Relaxed structures from a DFT study of these cases:
- an inhibitor layer of (dimethylamino)trimethylsilane (bound by SiMe3(NMe2) → SiC5H14N* + H*) on bare CoSi2(111), ending in a Si-Co-Si trilayer
- a full inhibitor layer of (dimethylamino)trimethylsilane (bound by SiMe3(NMe2) → SiC5H14N* + H*) on bare CoSi2(111), ending in a Si-Co-Si trilayer

They can include metastable forms and reference structures, such as a clean host or a free molecule. Learned potentials proposed many of the starting structures, and made any amorphous part.

A slab (C10Co27H30N2Si56), relaxed in r2SCAN+rVV10 with the first 27 atoms held:
125
Lattice="11.2586 0 0 -5.6293 9.7502 0 0 0 27.5" pbc="T T F"
Si 0 0 6
Si 3.753 0 6
Si 7.506 0 6
Si -1.876 3.25 6
Si 1.876 3.25 6
Si 5.629 3.25 6
Si -3.753 6.5 6
Si 0 6.5 6
Si 3.753 6.5 6
Co 0 2.167 6.766
Co 3.753 2.167 6.766
Co 7.506 2.167 6.766
Co -1.876 5.417 6.766
Co 1.876 5.417 6.766
Co 5.629 5.417 6.766
Co -3.753 8.667 6.766
Co 0 8.667 6.766
Co 3.753 8.667 6.766
Si 1.876 1.083 7.532
Si 5.629 1.083 7.532
Si 9.382 1.083 7.532
Si 0 4.333 7.532
Si 3.753 4.333 7.532
Si 7.506 4.333 7.532
Si -1.876 7.583 7.532
Si 1.876 7.583 7.532
Si 5.629 7.583 7.532
Si -0.007 2.168 9.03
Si 3.747 2.179 9.045
Si 7.517 2.172 9.037
Si -1.869 5.396 9.035
Si 1.883 5.411 9.046
Si 5.633 5.422 9.045
Si -3.769 8.667 9.041
Si 0.009 8.661 9.048
Si 3.757 8.672 9.031
Co 1.865 1.089 9.842
Co 5.637 1.088 9.846
Co 9.384 1.084 9.842
Co 0.01 4.324 9.845
Co 7.521 4.331 9.838
Co -1.881 7.564 9.825
Co 5.621 7.591 9.845
Co 3.758 4.336 9.871
Co 1.888 7.581 9.855
Si -1.88 9.747 10.517
Si 7.515 0.002 10.623
Si -1.865 3.248 10.643
Si 1.886 3.253 10.643
Si 5.636 3.259 10.598
Si 0.007 6.489 10.572
Si 7.494 6.495 10.616
Si -0.003 0.004 10.651
Si 3.757 6.494 10.652
Si 1.867 1.092 12.136
Si 9.375 1.105 12.108
Si 0.021 4.318 12.14
Si 7.526 4.325 12.119
Si -1.886 7.546 12.107
Si 1.897 7.572 12.15
Si 5.625 7.606 12.122
Si 5.632 1.101 12.152
Si 3.712 4.347 12.206
Co 0.006 6.485 12.85
Co -1.89 9.718 12.763
Co 7.515 0.004 12.928
Co 5.629 3.263 12.878
Co 7.501 6.504 12.922
Co -0.009 0.019 12.969
Co 1.865 3.232 12.973
Co -1.854 3.252 12.958
Co 3.765 6.52 12.99
Si -0.014 8.663 13.419
Si -1.899 5.413 13.534
Si 5.663 5.419 13.497
Si -3.766 8.662 13.507
Si 3.773 2.131 13.632
Si -0.017 2.157 13.598
Si 7.509 2.189 13.562
Si 3.764 8.712 13.58
Si 1.883 5.427 13.701
H 1.358 2.904 14.419
H 3.696 7.229 14.4
C 3.889 1.573 15.525
H 3.082 0.841 15.616
H 4.842 1.026 15.582
C 1.689 5.37 15.703
H 5.194 3.926 15.81
H 0.653 5.048 15.84
H -1.034 7.216 15.774
H 2.344 4.517 15.933
H 4.064 6.211 16.13
H 1.282 9.575 16.061
N 2.012 6.509 16.495
H 1.075 0.815 16.645
N 3.776 2.569 16.557
C 4.983 3.349 16.724
H 0.551 2.489 16.813
C -0.866 7.058 16.842
H 5.867 2.715 16.894
C 3.407 6.622 16.899
H 3.686 7.669 17.042
H -1.107 6.015 17.068
C 1.26 9.304 17.119
C 1.062 1.67 17.325
Si 0.861 7.5 17.377
H -1.585 7.677 17.385
H 2.232 9.558 17.549
H 6.142 0.176 17.62
H 4.882 4.048 17.553
H 3.611 6.082 17.833
Si 2.746 2.194 17.925
H 0.452 1.389 18.188
H 2.124 4.539 18.433
H -2.027 9.652 18.35
C 3.504 0.814 18.942
C 2.555 3.709 18.996
C 1.018 7.179 19.218
H 4.5 1.086 19.301
H 3.49 4.048 19.448
H 0.708 6.169 19.492
H 2.04 7.323 19.577
H 2.89 0.577 19.814
H 1.867 3.477 19.814
H 0.381 7.882 19.762
